Relaxed point defects in YPt3Be2 (P6/mmm)

Each is one defect in a periodic cell, named by the atoms that it adds and removes. Nearby atoms may have rearranged, and its site needn't be the most stable one. Unless it was free, the lattice is the bulk crystal's, which may come from another functional.

One Pt vacancy (Be18Pt26Y9), relaxed in r2SCAN:
53
Lattice="0 9.4066 0 8.1464 -4.7033 0 0 0 -10.4893" pbc="T T T"
Be 5.443 -3.112 -10.485
Be 8.134 -1.591 -10.485
Be 8.134 1.591 -10.485
Be 5.443 3.112 -10.485
Be 2.715 -1.468 -10.433
Be 2.715 1.468 -10.433
Pt 6.789 -2.352 -8.741
Pt 4.055 -2.273 -8.741
Pt 1.376 2.273 -8.741
Pt 4.055 2.273 -8.741
Pt 6.789 2.352 -8.741
Pt 0.008 4.703 -8.741
Pt 5.423 4.703 -8.741
Pt 1.376 7.133 -8.741
Be 5.443 -3.112 -6.997
Be 8.134 -1.591 -6.997
Be 2.715 -1.468 -7.049
Y 5.457 0 -6.985
Be 2.715 1.468 -7.049
Be 8.134 1.591 -6.997
Be 5.443 3.112 -6.997
Y 2.715 4.703 -6.978
Y 8.12 4.703 -6.985
Pt 4.068 -2.35 -5.286
Pt 1.363 2.35 -5.286
Pt 4.068 2.35 -5.286
Pt 0.007 4.703 -5.263
Pt 5.423 4.703 -5.263
Pt 1.363 7.057 -5.286
Pt 6.789 -2.352 -5.217
Pt 2.715 0 -5.244
Pt 6.789 2.352 -5.217
Y 5.445 0 -3.496
Be 2.715 1.605 -3.496
Be 0.053 3.135 -3.496
Be 5.378 3.135 -3.496
Y 2.715 4.703 -3.496
Y 8.132 4.703 -3.496
Be 0.053 6.271 -3.496
Be 5.378 6.271 -3.496
Be 2.715 7.802 -3.496
Pt 6.789 -2.352 -1.776
Pt 6.789 2.352 -1.776
Pt 4.068 -2.35 -1.707
Pt 2.715 0 -1.748
Pt 1.363 2.35 -1.707
Pt 4.068 2.35 -1.707
Pt 0.007 4.703 -1.73
Pt 5.423 4.703 -1.73
Pt 1.363 7.057 -1.707
Y 5.457 0 -0.008
Y 2.715 4.703 -0.015
Y 8.12 4.703 -0.008
